Relaxed structures: Fm-3m Al(111) on R-3 ZnGeO3(0001)

13 cells of Al(111) on 4 of ZnGeO3(0001), with [13-4] along [1-210]; the film is strained by −2.1% and −2.1% in the plane and +1.8% along its normal. The learned potential PET-MAD placed the film on the substrate, for up to three pairs of terminations. DFT then relaxed up to 6 Å on each side of the interface, with the rest of the substrate held and the rest of the film rigid, and the same atoms of each slab alone.

The interface (Al78Ge32O96Zn32), relaxed in r2SCAN+rVV10:
238
Lattice="9.9309 0 0 -4.9655 8.6005 0 0 0 44.8" pbc="T T F"
Zn -2.481 4.299 6.947
Zn 2.484 4.299 6.947
Zn -4.964 8.6 6.947
Zn 0.002 8.6 6.947
O 1.858 0.025 7.224
O 6.823 0.025 7.224
O 4.014 1.595 7.223
O 8.979 1.595 7.223
O 1.576 2.681 7.226
O 6.542 2.681 7.226
O -0.625 4.325 7.224
O 4.341 4.325 7.224
O 1.531 5.895 7.223
O 6.497 5.895 7.223
O -0.906 6.981 7.226
O 4.059 6.981 7.226
Ge -0.001 2.866 8.183
Ge 4.965 2.866 8.183
Ge -2.483 7.166 8.183
Ge 2.482 7.166 8.183
Ge 2.482 1.433 8.341
Ge 7.448 1.433 8.341
Ge 0 5.733 8.341
Ge 4.965 5.733 8.341
O 0.867 1.595 9.333
O 5.832 1.595 9.333
O -1.532 2.75 9.335
O 3.433 2.75 9.335
O 0.666 4.253 9.335
O 5.631 4.253 9.335
O -1.616 5.896 9.333
O 3.349 5.896 9.333
O -4.015 7.05 9.335
O 0.95 7.05 9.335
O -1.817 8.553 9.335
O 3.148 8.553 9.335
Zn -2.482 4.299 10.154
Zn 2.483 4.299 10.154
Zn -4.965 8.599 10.154
Zn 0.001 8.599 10.154
Zn 0 2.867 11.049
Zn 4.966 2.867 11.049
Zn -2.483 7.167 11.049
Zn 2.483 7.167 11.049
O 1.509 0.121 11.836
O 6.474 0.121 11.836
O 4.107 1.246 11.836
O 9.072 1.246 11.836
O 1.833 2.933 11.836
O 6.798 2.933 11.836
O -0.974 4.421 11.836
O 3.991 4.421 11.836
O 1.624 5.546 11.836
O 6.589 5.546 11.836
O -0.65 7.234 11.836
O 4.316 7.234 11.836
Ge 2.483 1.433 12.745
Ge 7.448 1.433 12.745
Ge 0 5.734 12.745
Ge 4.965 5.734 12.745
Ge 0 0 13.042
Ge 4.965 0 13.042
Ge -2.483 4.3 13.042
Ge 2.483 4.3 13.042
O 3.342 0.187 13.95
O 8.307 0.187 13.95
O 0.974 1.313 13.95
O 5.94 1.313 13.95
O 3.132 2.8 13.95
O 8.098 2.8 13.95
O 0.859 4.487 13.95
O 5.824 4.487 13.95
O -1.509 5.613 13.95
O 3.457 5.613 13.95
O 0.65 7.101 13.95
O 5.615 7.101 13.95
Zn 0 2.867 14.727
Zn 4.965 2.867 14.727
Zn -2.483 7.167 14.727
Zn 2.483 7.167 14.727
Zn 2.483 1.433 15.655
Zn 7.448 1.433 15.655
Zn 0 5.734 15.655
Zn 4.965 5.734 15.655
O -0.65 1.5 16.432
O 4.316 1.5 16.432
O 1.509 2.988 16.432
O 6.474 2.988 16.432
O -0.859 4.113 16.432
O 4.107 4.113 16.432
O -3.133 5.8 16.432
O 1.833 5.8 16.432
O -0.974 7.288 16.432
O 3.991 7.288 16.432
O -3.342 8.413 16.432
O 1.624 8.413 16.432
Ge 0 0 17.34
Ge 4.965 0 17.34
Ge -2.483 4.3 17.34
Ge 2.483 4.3 17.34
Ge 0 2.867 17.638
Ge 4.965 2.867 17.638
Ge -2.483 7.167 17.638
Ge 2.483 7.167 17.638
O 0.65 1.367 18.546
O 5.615 1.367 18.546
O -1.624 3.054 18.546
O 3.342 3.054 18.546
O 0.974 4.179 18.546
O 5.94 4.179 18.546
O -1.833 5.667 18.546
O 3.132 5.667 18.546
O -4.107 7.354 18.546
O 0.859 7.354 18.546
O -1.509 8.48 18.546
O 3.457 8.48 18.546
Zn 2.481 1.427 19.29
Zn 7.448 1.433 19.318
Zn -0.005 5.739 19.289
Zn 4.972 5.736 19.288
Zn 0.001 0.024 20.282
Zn 2.48 4.3 20.253
Zn 7.427 4.292 20.28
Zn 0.014 8.59 20.28
O 1.857 0.067 20.964
O 1.625 2.671 20.974
O -0.681 4.282 21.048
O 4.319 4.377 20.973
O 1.495 5.856 20.971
O 6.459 5.876 20.964
O -0.873 6.96 20.966
O 4.045 7.051 21.048
O 4.075 1.572 21.051
O 6.8 0.074 21.165
O 8.946 1.559 21.163
O 6.587 2.676 21.166
Ge -2.485 7.167 21.939
Ge 0.075 2.861 22.015
Ge 4.928 2.938 22.016
Ge 2.435 7.105 22.012
Ge 4.934 5.769 22.15
Ge 2.52 1.441 22.153
Ge -0.017 5.693 22.151
Ge 7.445 1.436 22.297
O 0.931 1.588 23.088
O 3.406 2.775 23.089
O 0.692 4.259 23.089
O 5.595 4.319 23.089
O -1.601 5.912 23.061
O 3.338 5.873 23.086
O -4.011 7.028 23.062
O 0.908 6.993 23.088
O -1.841 8.559 23.063
O 5.858 1.645 23.361
O -1.515 2.709 23.361
O 3.094 8.565 23.36
Zn -2.608 4.547 23.925
Zn -0.157 8.373 23.931
Zn -4.684 8.574 23.944
Zn 2.478 4.305 23.969
Al 5.749 1.962 25.195
Al -1.186 2.657 25.194
Al 2.876 8.311 25.187
Al 1.281 3.218 26.244
Al 4.029 3.821 26.24
Al 2.14 5.886 26.245
Al 3.232 1.211 26.266
Al 6.704 4.386 26.344
Al -0.584 5.23 26.265
Al 4.792 6.534 26.254
Al -2.465 7.18 26.315
Al 0.33 7.948 26.344
Al 0.389 0.642 26.353
Al 7.456 1.415 27.388
Al 2.137 0.116 28.641
Al 4.855 0.794 28.59
Al 0.158 2.083 28.648
Al 2.881 2.749 28.588
Al 5.609 3.344 28.642
Al -1.713 3.991 28.576
Al 0.98 4.742 28.571
Al 3.653 5.401 28.583
Al 6.31 6.054 28.644
Al -0.946 6.709 28.641
Al 4.352 8.077 28.588
Al 1.771 7.446 28.653
Al 6.321 0.285 30.96
Al 8.995 0.946 30.96
Al 1.737 1.608 30.96
Al 4.411 2.269 30.96
Al 7.085 2.931 30.96
Al -0.172 3.593 30.96
Al 2.501 4.254 30.96
Al 5.175 4.916 30.96
Al -2.082 5.577 30.96
Al 0.591 6.239 30.96
Al 3.265 6.901 30.96
Al -3.992 7.562 30.96
Al -1.318 8.224 30.96
Al 0.591 0.505 33.299
Al 3.265 1.167 33.299
Al 5.939 1.829 33.299
Al -1.318 2.49 33.299
Al 1.355 3.152 33.299
Al 4.029 3.813 33.299
Al 6.703 4.475 33.299
Al -0.555 5.136 33.299
Al 2.119 5.798 33.299
Al 4.793 6.46 33.299
Al -2.464 7.121 33.299
Al 0.209 7.783 33.299
Al 2.883 8.444 33.299
Al 2.123 0.059 35.631
Al 4.796 0.721 35.631
Al 7.47 1.382 35.631
Al 0.213 2.044 35.631
Al 2.887 2.706 35.631
Al 5.56 3.367 35.631
Al -1.697 4.029 35.631
Al 0.977 4.69 35.631
Al 3.65 5.352 35.631
Al 6.324 6.013 35.631
Al -0.933 6.675 35.631
Al 1.741 7.337 35.631
Al 4.414 7.998 35.631
Al 6.322 0.275 37.987
Al 8.996 0.937 37.987
Al 1.739 1.598 37.987
Al 4.413 2.26 37.987
Al 7.086 2.921 37.987
Al -0.171 3.583 37.987
Al 2.503 4.245 37.987
Al 5.177 4.906 37.987
Al -2.081 5.568 37.987
Al 0.593 6.229 37.987
Al 3.267 6.891 37.987
Al -3.99 7.552 37.987
Al -1.317 8.214 37.987

The strained slab of Fm-3m Al(111) alone (Al78), relaxed in r2SCAN+rVV10:
78
Lattice="9.9309 0 0 -4.9655 8.6005 0 0 0 25.6" pbc="T T F"
Al 0.579 0.591 6.945
Al 3.253 1.253 6.945
Al 5.927 1.915 6.945
Al -1.33 2.576 6.945
Al 1.343 3.238 6.945
Al 4.017 3.899 6.945
Al 6.691 4.561 6.945
Al -0.566 5.223 6.945
Al 2.107 5.884 6.945
Al 4.781 6.546 6.945
Al -2.476 7.207 6.945
Al 0.198 7.869 6.945
Al 2.871 8.53 6.945
Al 2.105 0.132 9.313
Al 4.779 0.793 9.313
Al 7.452 1.455 9.313
Al 0.195 2.116 9.313
Al 2.869 2.778 9.313
Al 5.543 3.439 9.313
Al -1.715 4.101 9.313
Al 0.959 4.763 9.313
Al 3.633 5.424 9.313
Al 6.306 6.086 9.313
Al -0.951 6.747 9.313
Al 1.723 7.409 9.313
Al 4.397 8.07 9.313
Al 6.306 0.338 11.631
Al 8.98 1 11.631
Al 1.723 1.662 11.631
Al 4.396 2.323 11.631
Al 7.07 2.985 11.631
Al -0.187 3.646 11.631
Al 2.487 4.308 11.631
Al 5.16 4.969 11.631
Al -2.097 5.631 11.631
Al 0.577 6.293 11.631
Al 3.251 6.954 11.631
Al -4.007 7.616 11.631
Al -1.333 8.277 11.631
Al 0.577 0.559 13.97
Al 3.251 1.22 13.97
Al 5.924 1.882 13.97
Al -1.333 2.544 13.97
Al 1.341 3.205 13.97
Al 4.015 3.867 13.97
Al 6.688 4.528 13.97
Al -0.569 5.19 13.97
Al 2.105 5.851 13.97
Al 4.779 6.513 13.97
Al -2.479 7.175 13.97
Al 0.195 7.836 13.97
Al 2.869 8.498 13.97
Al 2.108 0.113 16.302
Al 4.782 0.774 16.302
Al 7.456 1.436 16.302
Al 0.198 2.098 16.302
Al 2.872 2.759 16.302
Al 5.546 3.421 16.302
Al -1.711 4.082 16.302
Al 0.962 4.744 16.302
Al 3.636 5.405 16.302
Al 6.31 6.067 16.302
Al -0.948 6.729 16.302
Al 1.726 7.39 16.302
Al 4.4 8.052 16.302
Al 6.308 0.329 18.658
Al 8.982 0.99 18.658
Al 1.724 1.652 18.658
Al 4.398 2.313 18.658
Al 7.072 2.975 18.658
Al -0.185 3.636 18.658
Al 2.488 4.298 18.658
Al 5.162 4.96 18.658
Al -2.095 5.621 18.658
Al 0.579 6.283 18.658
Al 3.252 6.944 18.658
Al -4.005 7.606 18.658
Al -1.331 8.268 18.658
